Relaxed structures from a DFT study of the etch step (*Si)GeF3 + F2(g) → *SiF + GeF4(g) (F2 breaking the last Ge-Si back bond) on Si(111), with one H on each top Si atom

They can include metastable forms and reference structures, such as a clean host or a free molecule. Learned potentials proposed many of the starting structures, and made any amorphous part.

A slab (F3GeH17Si54), relaxed in r2SCAN+rVV10 with the first 27 atoms held:
75
Lattice="11.531 0 0 -5.7655 9.9861 0 0 0 25" pbc="T T F"
H 1.922 1.11 6
H 5.765 1.11 6
H 9.609 1.11 6
H 0 4.438 6
H 3.844 4.438 6
H 7.687 4.438 6
H -1.922 7.767 6
H 1.922 7.767 6
H 5.766 7.767 6
Si 1.922 1.11 7.496
Si 5.765 1.11 7.496
Si 9.609 1.11 7.496
Si 0 4.438 7.496
Si 3.844 4.438 7.496
Si 7.687 4.438 7.496
Si -1.922 7.767 7.496
Si 1.922 7.767 7.496
Si 5.766 7.767 7.496
Si 0 0 8.28
Si 3.844 0 8.28
Si 7.687 0 8.28
Si -1.922 3.329 8.28
Si 1.922 3.329 8.28
Si 5.766 3.329 8.28
Si -3.844 6.657 8.28
Si 0 6.657 8.28
Si 3.844 6.657 8.28
Si 0 0 10.63
Si 7.687 0.002 10.63
Si -1.921 3.33 10.63
Si 1.92 3.328 10.63
Si 5.768 3.329 10.63
Si -3.838 6.661 10.629
Si -0.004 6.662 10.628
Si 3.844 6.661 10.63
Si -1.923 9.982 10.628
Si -0.001 2.22 11.418
Si 3.843 2.216 11.41
Si 7.689 2.219 11.419
Si -1.92 5.547 11.422
Si 5.771 5.55 11.41
Si 1.919 5.552 11.41
Si -3.845 8.877 11.423
Si 0.001 8.879 11.42
Si 3.844 8.88 11.419
Si 0.001 2.219 13.77
Si 3.842 2.187 13.763
Si 7.69 2.221 13.769
Si -1.919 5.55 13.775
Si 1.895 5.57 13.762
Si 5.796 5.564 13.763
Si -3.843 8.876 13.775
Si -0.001 8.88 13.772
Si 3.843 8.879 13.772
Si 3.844 4.44 14.412
Si 1.914 1.106 14.549
Si 5.775 1.11 14.545
Si 9.611 1.111 14.537
Si -0.002 4.432 14.545
Si 7.698 4.434 14.547
Si -1.92 7.769 14.542
Si 1.922 7.78 14.547
Si 5.763 7.775 14.546
H 1.921 1.112 16.04
H 5.764 1.122 16.038
H 9.612 1.113 16.032
H 0.016 4.438 16.039
H 7.692 4.436 16.04
H -1.916 7.769 16.036
H 1.921 7.768 16.039
H 5.759 7.759 16.039
Ge 3.843 4.437 16.788
F 3.56 2.897 17.508
F 5.32 4.961 17.506
F 2.652 5.455 17.511

A slab (F3GeH17Si54), relaxed in r2SCAN+rVV10 with the first 27 atoms held:
75
Lattice="11.531 0 0 -5.7655 9.9861 0 0 0 25" pbc="T T F"
H 1.922 1.11 6
H 5.765 1.11 6
H 9.609 1.11 6
H 0 4.438 6
H 3.844 4.438 6
H 7.687 4.438 6
H -1.922 7.767 6
H 1.922 7.767 6
H 5.766 7.767 6
Si 1.922 1.11 7.496
Si 5.765 1.11 7.496
Si 9.609 1.11 7.496
Si 0 4.438 7.496
Si 3.844 4.438 7.496
Si 7.687 4.438 7.496
Si -1.922 7.767 7.496
Si 1.922 7.767 7.496
Si 5.766 7.767 7.496
Si 0 0 8.28
Si 3.844 0 8.28
Si 7.687 0 8.28
Si -1.922 3.329 8.28
Si 1.922 3.329 8.28
Si 5.766 3.329 8.28
Si -3.844 6.657 8.28
Si 0 6.657 8.28
Si 3.844 6.657 8.28
Si 7.689 0 10.631
Si -1.92 3.327 10.63
Si 1.92 3.325 10.63
Si 5.77 3.327 10.63
Si -3.837 6.66 10.627
Si -0.004 6.66 10.626
Si 3.845 6.661 10.63
Si -1.922 9.98 10.627
Si 5.765 9.985 10.63
Si 0 2.218 11.422
Si 3.845 2.213 11.406
Si 7.69 2.217 11.423
Si -1.92 5.545 11.419
Si 1.919 5.55 11.406
Si 5.772 5.549 11.407
Si -3.844 8.876 11.42
Si 0.002 8.877 11.417
Si 3.845 8.878 11.423
Si 0.002 2.216 13.775
Si 3.845 2.184 13.758
Si 7.691 2.218 13.774
Si -1.919 5.548 13.771
Si 1.894 5.566 13.756
Si 5.798 5.564 13.757
Si -3.842 8.874 13.771
Si 0.001 8.876 13.768
Si 3.844 8.876 13.777
Si 3.845 4.438 14.402
Si 1.917 1.104 14.547
Si 5.775 1.105 14.544
Si 9.612 1.109 14.542
Si -0.004 4.431 14.545
Si 7.697 4.433 14.546
Si -1.919 7.766 14.536
Si 1.922 7.775 14.546
Si 5.767 7.773 14.546
H 1.934 1.104 16.039
H 5.76 1.105 16.037
H 9.613 1.11 16.036
H 0.009 4.446 16.038
H 7.692 4.445 16.039
H -1.916 7.766 16.03
H 1.913 7.756 16.037
H 5.773 7.757 16.038
Ge 3.848 4.431 16.767
F 2.55 3.55 17.485
F 5.262 3.738 17.472
F 3.745 5.991 17.494

A slab (F3GeH17Si54), relaxed in r2SCAN+rVV10 with the first 27 atoms held:
75
Lattice="11.531 0 0 -5.7655 9.9861 0 0 0 27.5" pbc="T T F"
H 1.922 1.11 6
H 5.765 1.11 6
H 9.609 1.11 6
H 0 4.438 6
H 3.844 4.438 6
H 7.687 4.438 6
H -1.922 7.767 6
H 1.922 7.767 6
H 5.766 7.767 6
Si 1.922 1.11 7.496
Si 5.765 1.11 7.496
Si 9.609 1.11 7.496
Si 0 4.438 7.496
Si 3.844 4.438 7.496
Si 7.687 4.438 7.496
Si -1.922 7.767 7.496
Si 1.922 7.767 7.496
Si 5.766 7.767 7.496
Si 0 0 8.28
Si 3.844 0 8.28
Si 7.687 0 8.28
Si -1.922 3.329 8.28
Si 1.922 3.329 8.28
Si 5.766 3.329 8.28
Si -3.844 6.657 8.28
Si 0 6.657 8.28
Si 3.844 6.657 8.28
Si 7.689 0 10.631
Si -1.92 3.327 10.63
Si 1.92 3.325 10.63
Si 5.77 3.327 10.63
Si -3.837 6.66 10.627
Si -0.004 6.66 10.626
Si 3.845 6.661 10.63
Si -1.922 9.98 10.627
Si 5.765 9.985 10.63
Si 0 2.218 11.422
Si 3.845 2.213 11.406
Si 7.69 2.217 11.423
Si -1.92 5.545 11.419
Si 1.919 5.55 11.406
Si 5.772 5.549 11.407
Si -3.844 8.876 11.42
Si 0.002 8.877 11.417
Si 3.845 8.878 11.423
Si 0.002 2.216 13.775
Si 3.845 2.184 13.759
Si 7.691 2.218 13.774
Si -1.919 5.548 13.771
Si 1.894 5.566 13.756
Si 5.798 5.564 13.757
Si -3.842 8.874 13.771
Si 0.001 8.876 13.768
Si 3.844 8.876 13.777
Si 3.845 4.438 14.402
Si 1.917 1.104 14.547
Si 5.775 1.105 14.544
Si 9.612 1.109 14.542
Si -0.004 4.431 14.545
Si 7.697 4.433 14.546
Si -1.919 7.766 14.536
Si 1.922 7.775 14.546
Si 5.767 7.773 14.546
H 1.934 1.104 16.039
H 5.76 1.105 16.037
H 9.613 1.11 16.036
H 0.009 4.446 16.038
H 7.692 4.445 16.039
H -1.916 7.766 16.03
H 1.913 7.756 16.037
H 5.773 7.757 16.038
Ge 3.848 4.431 16.767
F 2.55 3.55 17.485
F 5.262 3.738 17.472
F 3.745 5.991 17.494

A slab (F5GeH17Si54), relaxed in r2SCAN+rVV10 with the first 27 atoms held:
77
Lattice="11.531 0 0 -5.7655 9.9861 0 0 0 27.5" pbc="T T F"
H 1.922 1.11 6
H 5.765 1.11 6
H 9.609 1.11 6
H 0 4.438 6
H 3.844 4.438 6
H 7.687 4.438 6
H -1.922 7.767 6
H 1.922 7.767 6
H 5.766 7.767 6
Si 1.922 1.11 7.496
Si 5.765 1.11 7.496
Si 9.609 1.11 7.496
Si 0 4.438 7.496
Si 3.844 4.438 7.496
Si 7.687 4.438 7.496
Si -1.922 7.767 7.496
Si 1.922 7.767 7.496
Si 5.766 7.767 7.496
Si 0 0 8.28
Si 3.844 0 8.28
Si 7.687 0 8.28
Si -1.922 3.329 8.28
Si 1.922 3.329 8.28
Si 5.766 3.329 8.28
Si -3.844 6.657 8.28
Si 0 6.657 8.28
Si 3.844 6.657 8.28
Si 0 0 10.631
Si 7.688 0.001 10.631
Si 1.919 3.328 10.63
Si 5.77 3.326 10.631
Si 9.609 3.327 10.631
Si -3.838 6.66 10.627
Si -0.005 6.66 10.627
Si 3.844 6.661 10.63
Si -1.922 9.98 10.627
Si 0 2.218 11.421
Si 3.844 2.214 11.405
Si 7.69 2.218 11.428
Si -1.92 5.546 11.419
Si 5.772 5.55 11.406
Si 1.918 5.551 11.406
Si -3.844 8.877 11.419
Si 0.002 8.877 11.418
Si 3.845 8.878 11.422
Si 0 2.218 13.774
Si 3.844 2.183 13.755
Si 7.69 2.217 13.783
Si -1.92 5.549 13.77
Si 1.892 5.567 13.758
Si 5.799 5.564 13.756
Si -3.841 8.875 13.77
Si -0.001 8.876 13.768
Si 3.845 8.877 13.775
Si 3.845 4.438 14.398
Si 1.916 1.104 14.544
Si 5.772 1.104 14.546
Si 9.614 1.108 14.544
Si -0.005 4.433 14.544
Si 7.698 4.434 14.549
Si -1.92 7.766 14.536
Si 1.923 7.777 14.546
Si 5.767 7.773 14.544
H 1.933 1.105 16.036
H 5.742 1.1 16.038
H 9.624 1.105 16.036
H 0.007 4.446 16.037
H 7.692 4.457 16.04
H -1.919 7.766 16.03
H 1.914 7.763 16.038
H 5.774 7.755 16.037
Ge 3.859 4.45 16.764
F 2.569 3.583 17.509
F 5.28 3.756 17.463
F 3.777 6.017 17.477
F 7.258 2.301 18.006
F 8.296 1.445 18.4

A slab (F5GeH17Si54), relaxed in r2SCAN+rVV10 with the first 27 atoms held:
77
Lattice="11.531 0 0 -5.7655 9.9861 0 0 0 27.5" pbc="T T F"
H 1.922 1.11 6
H 5.765 1.11 6
H 9.609 1.11 6
H 0 4.438 6
H 3.844 4.438 6
H 7.687 4.438 6
H -1.922 7.767 6
H 1.922 7.767 6
H 5.766 7.767 6
Si 1.922 1.11 7.496
Si 5.765 1.11 7.496
Si 9.609 1.11 7.496
Si 0 4.438 7.496
Si 3.844 4.438 7.496
Si 7.687 4.438 7.496
Si -1.922 7.767 7.496
Si 1.922 7.767 7.496
Si 5.766 7.767 7.496
Si 0 0 8.28
Si 3.844 0 8.28
Si 7.687 0 8.28
Si -1.922 3.329 8.28
Si 1.922 3.329 8.28
Si 5.766 3.329 8.28
Si -3.844 6.657 8.28
Si 0 6.657 8.28
Si 3.844 6.657 8.28
Si 0 0 10.63
Si 7.689 -0.001 10.63
Si -1.921 3.329 10.629
Si 1.921 3.326 10.63
Si 5.769 3.326 10.631
Si -3.84 6.661 10.628
Si -0.005 6.66 10.627
Si 3.844 6.66 10.63
Si -1.921 9.981 10.628
Si -0.001 2.219 11.419
Si 3.846 2.213 11.411
Si 7.691 2.218 11.419
Si -1.923 5.547 11.418
Si 1.917 5.549 11.405
Si 5.77 5.549 11.409
Si -3.844 8.878 11.421
Si 0.002 8.876 11.42
Si 3.845 8.877 11.422
Si 0 2.22 13.769
Si 3.848 2.182 13.765
Si 7.694 2.217 13.77
Si -1.923 5.55 13.768
Si 1.89 5.563 13.756
Si 5.796 5.565 13.761
Si -3.841 8.878 13.774
Si 0.001 8.874 13.771
Si 3.846 8.875 13.774
Si 3.843 4.437 14.405
Si 1.913 1.109 14.547
Si 5.782 1.103 14.544
Si 9.615 1.107 14.537
Si -0.01 4.433 14.543
Si 7.695 4.431 14.543
Si -1.921 7.766 14.539
Si 1.925 7.773 14.545
Si 5.768 7.776 14.548
H 1.915 1.121 16.038
H 5.788 1.106 16.034
H 9.623 1.105 16.03
H -0.007 4.448 16.034
H 7.683 4.441 16.036
H -1.919 7.759 16.033
H 1.919 7.753 16.038
H 5.777 7.763 16.04
Ge 3.795 4.455 16.773
F 5.041 3.544 17.55
F 2.348 3.819 17.462
F 3.938 6.02 17.481
F 4.034 1.272 17.952
F -2.251 9.956 18.036

A slab (F5GeH17Si54), relaxed in r2SCAN+rVV10 with the first 27 atoms held:
77
Lattice="11.531 0 0 -5.7655 9.9861 0 0 0 27.5" pbc="T T F"
H 1.922 1.11 6
H 5.765 1.11 6
H 9.609 1.11 6
H 0 4.438 6
H 3.844 4.438 6
H 7.687 4.438 6
H -1.922 7.767 6
H 1.922 7.767 6
H 5.766 7.767 6
Si 1.922 1.11 7.496
Si 5.765 1.11 7.496
Si 9.609 1.11 7.496
Si 0 4.438 7.496
Si 3.844 4.438 7.496
Si 7.687 4.438 7.496
Si -1.922 7.767 7.496
Si 1.922 7.767 7.496
Si 5.766 7.767 7.496
Si 0 0 8.28
Si 3.844 0 8.28
Si 7.687 0 8.28
Si -1.922 3.329 8.28
Si 1.922 3.329 8.28
Si 5.766 3.329 8.28
Si -3.844 6.657 8.28
Si 0 6.657 8.28
Si 3.844 6.657 8.28
Si 0 0 10.631
Si 7.688 0 10.631
Si -1.921 3.327 10.631
Si 1.919 3.326 10.63
Si 5.769 3.326 10.63
Si -3.838 6.659 10.627
Si -0.004 6.66 10.627
Si 3.844 6.66 10.63
Si -1.922 9.98 10.627
Si 0 2.218 11.423
Si 3.844 2.213 11.407
Si 7.69 2.217 11.424
Si -1.921 5.545 11.419
Si 1.918 5.55 11.406
Si 5.771 5.549 11.406
Si -3.844 8.876 11.419
Si 0.002 8.876 11.419
Si 3.845 8.878 11.422
Si 0.001 2.217 13.777
Si 3.845 2.186 13.758
Si 7.69 2.217 13.777
Si -1.921 5.548 13.77
Si 1.891 5.565 13.757
Si 5.798 5.564 13.757
Si -3.841 8.876 13.77
Si -0.001 8.876 13.77
Si 3.845 8.877 13.775
Si 3.845 4.441 14.403
Si 1.917 1.104 14.547
Si 5.774 1.104 14.547
Si 9.611 1.108 14.544
Si -0.006 4.432 14.546
Si 7.697 4.432 14.546
Si -1.92 7.766 14.537
Si 1.923 7.775 14.544
Si 5.767 7.774 14.544
H 1.933 1.101 16.038
H 5.758 1.1 16.038
H 9.611 1.108 16.037
H 0.004 4.448 16.038
H 7.689 4.448 16.039
H -1.919 7.766 16.031
H 1.918 7.757 16.037
H 5.772 7.756 16.037
Ge 3.852 4.387 16.769
F 2.504 3.551 17.447
F 5.23 3.589 17.431
F 3.835 5.927 17.549
F 3.876 4.694 19.887
F 3.888 3.582 20.736

A slab (F5GeH17Si54), relaxed in r2SCAN+rVV10 with the first 27 atoms held:
77
Lattice="11.531 0 0 -5.7655 9.9861 0 0 0 27.5" pbc="T T F"
H 1.922 1.11 6
H 5.765 1.11 6
H 9.609 1.11 6
H 0 4.438 6
H 3.844 4.438 6
H 7.687 4.438 6
H -1.922 7.767 6
H 1.922 7.767 6
H 5.766 7.767 6
Si 1.922 1.11 7.496
Si 5.765 1.11 7.496
Si 9.609 1.11 7.496
Si 0 4.438 7.496
Si 3.844 4.438 7.496
Si 7.687 4.438 7.496
Si -1.922 7.767 7.496
Si 1.922 7.767 7.496
Si 5.766 7.767 7.496
Si 0 0 8.28
Si 3.844 0 8.28
Si 7.687 0 8.28
Si -1.922 3.329 8.28
Si 1.922 3.329 8.28
Si 5.766 3.329 8.28
Si -3.844 6.657 8.28
Si 0 6.657 8.28
Si 3.844 6.657 8.28
Si 0 0 10.631
Si 7.688 0 10.631
Si -1.921 3.327 10.631
Si 1.919 3.326 10.63
Si 5.77 3.326 10.63
Si -3.838 6.66 10.627
Si -0.005 6.661 10.627
Si 3.844 6.66 10.63
Si -1.922 9.98 10.627
Si -0.001 2.217 11.424
Si 3.845 2.213 11.406
Si 7.69 2.217 11.425
Si -1.921 5.546 11.419
Si 5.772 5.55 11.405
Si 1.917 5.55 11.405
Si -3.844 8.877 11.42
Si 0.002 8.877 11.42
Si 3.845 8.877 11.422
Si -0.001 2.216 13.778
Si 3.845 2.184 13.757
Si 7.691 2.216 13.779
Si -1.921 5.549 13.77
Si 1.891 5.565 13.755
Si 5.798 5.564 13.755
Si -3.841 8.876 13.771
Si 0 8.876 13.771
Si 3.845 8.875 13.774
Si 3.845 4.439 14.396
Si 1.917 1.105 14.547
Si 5.774 1.105 14.547
Si 9.612 1.104 14.546
Si -0.006 4.433 14.546
Si 7.697 4.432 14.546
Si -1.92 7.766 14.537
Si 1.923 7.774 14.545
Si 5.767 7.773 14.545
H 1.938 1.107 16.039
H 5.754 1.109 16.04
H 9.612 1.092 16.04
H 0.005 4.45 16.038
H 7.687 4.449 16.038
H -1.92 7.765 16.031
H 1.917 7.756 16.038
H 5.775 7.756 16.038
Ge 3.844 4.444 16.76
F 2.484 3.657 17.469
F 5.211 3.665 17.466
F 3.84 6.026 17.458
F 3.852 4.807 19.822
F 3.869 3.611 20.546

A slab (F5GeH17Si54), relaxed in r2SCAN+rVV10 with the first 27 atoms held:
77
Lattice="11.531 0 0 -5.7655 9.9861 0 0 0 27.5" pbc="T T F"
H 1.922 1.11 6
H 5.765 1.11 6
H 9.609 1.11 6
H 0 4.438 6
H 3.844 4.438 6
H 7.687 4.438 6
H -1.922 7.767 6
H 1.922 7.767 6
H 5.766 7.767 6
Si 1.922 1.11 7.496
Si 5.765 1.11 7.496
Si 9.609 1.11 7.496
Si 0 4.438 7.496
Si 3.844 4.438 7.496
Si 7.687 4.438 7.496
Si -1.922 7.767 7.496
Si 1.922 7.767 7.496
Si 5.766 7.767 7.496
Si 0 0 8.28
Si 3.844 0 8.28
Si 7.687 0 8.28
Si -1.922 3.329 8.28
Si 1.922 3.329 8.28
Si 5.766 3.329 8.28
Si -3.844 6.657 8.28
Si 0 6.657 8.28
Si 3.844 6.657 8.28
Si 7.689 -0.001 10.63
Si -1.922 3.329 10.629
Si 1.92 3.329 10.63
Si 5.768 3.329 10.629
Si -3.843 6.658 10.628
Si 0.001 6.656 10.631
Si 3.842 6.658 10.632
Si -1.919 9.984 10.626
Si 5.765 9.985 10.628
Si -0.001 2.217 11.414
Si 3.845 2.219 11.405
Si 7.689 2.218 11.418
Si -1.923 5.548 11.414
Si 1.924 5.546 11.426
Si 5.764 5.548 11.415
Si -3.841 8.879 11.41
Si 0.003 8.876 11.417
Si 3.845 8.876 11.423
Si -0.003 2.217 13.763
Si 3.845 2.205 13.756
Si 7.688 2.218 13.769
Si -1.925 5.549 13.764
Si 1.908 5.55 13.788
Si 5.776 5.559 13.771
Si -3.837 8.88 13.757
Si 0.001 8.876 13.768
Si 3.847 8.875 13.777
Si 1.919 1.11 14.528
Si 5.769 1.107 14.532
Si 9.61 1.109 14.534
Si -0.016 4.429 14.536
Si 3.849 4.431 14.489
Si 7.69 4.436 14.534
Si -1.921 7.767 14.529
Si 1.922 7.773 14.541
Si 5.779 7.779 14.533
H 1.926 1.107 16.023
H 5.762 1.108 16.027
H 9.613 1.114 16.029
H -0.051 4.414 16.026
H 7.693 4.439 16.029
H -1.925 7.767 16.024
H 1.904 7.79 16.035
H 5.82 7.798 16.023
F 3.874 4.379 16.123
F 4.124 6.7 17.545
F 1.759 5.213 17.644
Ge 3.215 5.576 18.424
F 4.1 4.198 18.828
F 2.8 6.335 19.88
